Relaxed point defects in MgBe2S3 (Cc)

Each is one defect in a periodic cell, named by the atoms that it adds and removes. Nearby atoms may have rearranged, and its site needn't be the most stable one. Unless it was free, the lattice is the bulk crystal's, which may come from another functional.

Cu in place of one Mg atom (Be16CuMg7S24, charge +1, atomic moments summing to 1.5 μB), relaxed in r2SCAN:
48
Lattice="-5.0787 5.4885 5.8917 -5.0787 -5.4885 5.8917 7.4506 5.4885 5.8854" pbc="T T T"
Mg -0.954 -0.956 2.906
S -2.06 1.112 3.491
S 1.026 2.53 3.703
Be -5.022 -0.898 5.828
Be -1.966 4.558 5.819
Be 4.364 4.585 5.848
Mg -1.888 0.969 5.886
Be 1.174 2.689 5.859
S -3.027 -1.097 6.438
S 0.063 4.39 6.432
S -3.072 2.94 6.623
S 0.415 0.879 6.698
S 3.208 2.954 6.655
Be -6.035 -2.706 8.79
Mg -2.923 -0.968 8.827
Be -6.029 0.911 8.778
Be 0.213 0.905 8.848
Be -2.94 2.809 8.78
Be 3.339 2.842 8.825
Mg 0.211 4.517 8.816
Be -2.956 6.395 8.801
Be 3.38 6.405 8.787
S -0.928 6.595 9.331
S -4.021 1.116 9.374
S 2.232 1.141 9.511
S -6.888 -0.894 9.558
S -0.625 -0.9 9.604
S -7.181 2.537 9.553
S -0.923 2.53 9.577
S -3.757 4.593 9.607
S 2.505 4.621 9.585
S 2.196 8 9.559
Be -0.752 2.638 11.715
Be -7.078 2.687 11.704
Mg -0.775 6.445 11.737
Be 2.381 8.132 11.705
Cu 2.32 0.948 11.786
Mg -3.878 0.967 11.76
Be -3.854 4.546 11.753
S 1.369 9.909 12.254
S -1.824 4.346 12.357
S -7.983 0.895 12.501
S -1.575 0.873 12.539
S -5.042 2.938 12.516
S 1.345 2.898 12.453
S 1.518 6.366 12.522
Be -4.893 2.801 14.662
Mg -1.752 4.517 14.76

Cu in place of one Mg atom (Be16CuMg7S24, charge +3), loosely relaxed in r2SCAN:
48
Lattice="-5.0787 5.4885 5.8917 -5.0787 -5.4885 5.8917 7.4506 5.4885 5.8854" pbc="T T T"
Mg -0.909 -0.968 2.98
S -2.037 1.117 3.458
S 0.998 2.522 3.694
Be -4.951 -0.93 5.749
Be -1.841 4.513 5.75
Be 4.294 4.454 5.783
Mg -1.927 0.983 5.856
Be 1.129 2.692 5.85
S -2.999 -1.131 6.381
S 0.135 4.431 6.383
S 3.158 2.886 6.615
S -3.062 2.987 6.571
S 0.357 0.9 6.74
Be 3.626 3.176 8.61
Be -5.961 0.895 8.698
Be -0.261 0.888 8.682
Be -2.938 2.849 8.728
Mg 0.236 4.537 8.747
Be -6.05 -2.659 8.791
Mg -2.954 -1.008 8.774
Be 3.419 6.43 8.766
Be -2.988 6.401 8.885
S -3.973 1.126 9.294
S -0.953 6.59 9.257
S -6.827 -0.862 9.542
S -7.168 2.5 9.49
S 2.537 4.615 9.521
S 2.19 7.988 9.518
S -0.62 -0.911 9.566
S -0.918 2.591 9.594
S -3.738 4.6 9.623
S 3.027 0.918 10.998
Be -6.982 2.727 11.642
Be 2.438 8.094 11.627
Mg -3.787 0.99 11.669
Be -0.826 2.83 11.743
Mg -0.76 6.415 11.669
Be -3.88 4.57 11.781
Cu 1.177 0.886 12.186
S -7.908 0.868 12.366
S 1.179 9.667 12.353
S -1.417 0.883 12.504
S -5.011 2.916 12.463
S 1.18 3.082 12.5
S -1.915 4.45 12.467
S 1.534 6.332 12.457
Be -4.892 2.778 14.584
Mg -1.702 4.51 14.902

Cu in place of one Mg atom (Be16CuMg7S24, charge -3), relaxed in r2SCAN:
48
Lattice="-5.0787 5.4885 5.8917 -5.0787 -5.4885 5.8917 7.4506 5.4885 5.8854" pbc="T T T"
Mg -0.979 -0.941 2.865
S -2.054 1.124 3.516
S 1.016 2.548 3.701
Mg -1.952 0.911 5.898
Be 1.21 2.662 5.872
Be 4.366 4.525 5.89
Be -1.914 4.589 5.887
S -2.941 -1.146 6.443
S 0.094 4.353 6.525
S 3.249 2.805 6.578
S -3.078 2.931 6.624
S 0.351 0.875 6.651
Be -6.063 -2.675 8.746
Be 3.403 6.331 8.717
Be -2.935 6.441 8.698
Mg -2.871 -0.996 8.766
Be -6.016 0.903 8.803
Be 0.264 0.927 8.815
Be -2.937 2.789 8.773
Be 3.351 2.754 8.757
Mg 0.24 4.555 9.031
S -0.951 6.683 9.27
S -4.006 1.072 9.406
S 2.231 1.14 9.466
S -0.974 2.501 9.503
S 2.61 4.564 9.528
S -6.895 -0.892 9.612
S -0.596 -0.891 9.594
S -7.141 2.524 9.563
S -3.762 4.609 9.577
S 2.21 7.973 9.564
Be -0.354 3.486 11.382
Be 1.531 4.59 11.395
Mg -0.667 6.236 11.615
Be -7.031 2.663 11.748
Be -3.87 4.564 11.731
Be 2.333 8.172 11.731
Mg -3.813 0.898 11.806
Cu 2.365 0.942 11.77
S 1.322 9.901 12.28
S -1.939 4.363 12.432
S -1.592 0.757 12.549
S -7.945 0.875 12.482
S -4.975 2.903 12.485
S 1.318 2.857 12.54
S 1.542 6.405 12.575
Be -4.874 2.836 14.633
Mg -1.778 4.557 14.812

Cu in place of one Mg atom (Be16CuMg7S24, atomic moments summing to 0.8 μB), loosely relaxed in r2SCAN:
48
Lattice="-5.0787 5.4885 5.8917 -5.0787 -5.4885 5.8917 7.4506 5.4885 5.8854" pbc="T T T"
Mg -0.95 -0.954 2.876
S -2.063 1.113 3.484
S 1.031 2.523 3.681
Be 1.183 2.674 5.845
Be -1.943 4.581 5.831
Be 4.376 4.574 5.843
Mg -1.913 0.967 5.874
S -3.034 -1.108 6.429
S 0.079 4.375 6.422
S -3.075 2.946 6.62
S 0.379 0.882 6.678
S 3.197 2.942 6.652
Be -6.041 -2.702 8.754
Mg -2.932 -0.97 8.814
Be -6.033 0.914 8.773
Be 0.211 0.919 8.832
Be -2.944 2.817 8.778
Be 3.329 2.828 8.824
Mg 0.21 4.519 8.807
Be -2.906 6.398 8.761
Be 3.381 6.409 8.775
S -4.028 1.117 9.375
S -0.898 6.601 9.359
S 2.193 1.148 9.506
S -6.888 -0.895 9.558
S -0.644 -0.894 9.591
S -7.183 2.545 9.551
S -0.94 2.541 9.575
S -3.758 4.604 9.596
S 2.502 4.62 9.581
S 2.205 8.013 9.559
Be -7.065 2.66 11.719
Be -0.747 2.66 11.73
Be -3.851 4.56 11.746
Be 2.417 4.568 11.714
Mg -0.764 6.447 11.747
Be 2.368 8.159 11.712
Mg -3.884 0.967 11.761
Cu 2.356 0.96 11.765
S 1.329 9.91 12.25
S 1.3 2.899 12.441
S -1.842 4.367 12.366
S -7.94 0.883 12.499
S -1.59 0.876 12.531
S -5.032 2.949 12.512
S 1.525 6.366 12.522
Be -4.885 2.811 14.66
Mg -1.758 4.548 14.772

Cu in place of one Mg atom (Be16CuMg7S24, charge +2, atomic moments summing to 0.8 μB), loosely relaxed in r2SCAN:
48
Lattice="-5.0787 5.4885 5.8917 -5.0787 -5.4885 5.8917 7.4506 5.4885 5.8854" pbc="T T T"
Mg -1.042 -0.959 2.849
S -2.122 1.074 3.488
S 0.985 2.455 3.677
Be 1.132 2.686 5.792
Be -1.906 4.479 5.832
Be 4.392 4.717 5.824
Cu -4.909 -4.439 5.934
Mg -1.933 0.921 5.862
S 6.456 4.542 6.346
S -3.051 -1.175 6.41
S 0.085 4.358 6.432
S 3.199 3.036 6.52
S -3.073 2.908 6.631
S 0.399 0.884 6.717
Be 2.996 3.195 8.512
Be -6.057 -2.8 8.723
Be -5.942 0.705 8.743
Be -0.252 0.886 8.651
Mg -2.981 -1.041 8.813
Be -2.983 2.807 8.769
Mg 0.106 4.58 8.802
Be -2.967 6.326 8.847
Be 3.332 6.512 8.766
S -4.01 1.086 9.381
S -0.951 6.635 9.394
S -6.821 -1.015 9.562
S -0.655 -0.861 9.582
S -0.941 2.555 9.577
S -3.857 4.537 9.629
S 2.406 4.76 9.569
S 2.185 8.102 9.581
S 3.363 1.537 9.651
S -7.17 2.24 9.704
Be -0.772 2.679 11.748
Be 2.38 4.539 11.723
Be 2.382 8.205 11.728
Mg -3.895 0.948 11.765
Be -3.879 4.527 11.768
Mg -0.757 6.458 11.773
Be -7.017 2.594 11.917
S -1.865 4.394 12.347
S 1.263 2.862 12.418
S -1.617 0.932 12.537
S 1.532 6.371 12.529
S -7.874 0.765 12.59
S -5.029 2.925 12.562
Be -4.891 2.818 14.683
Mg -1.644 4.519 14.72
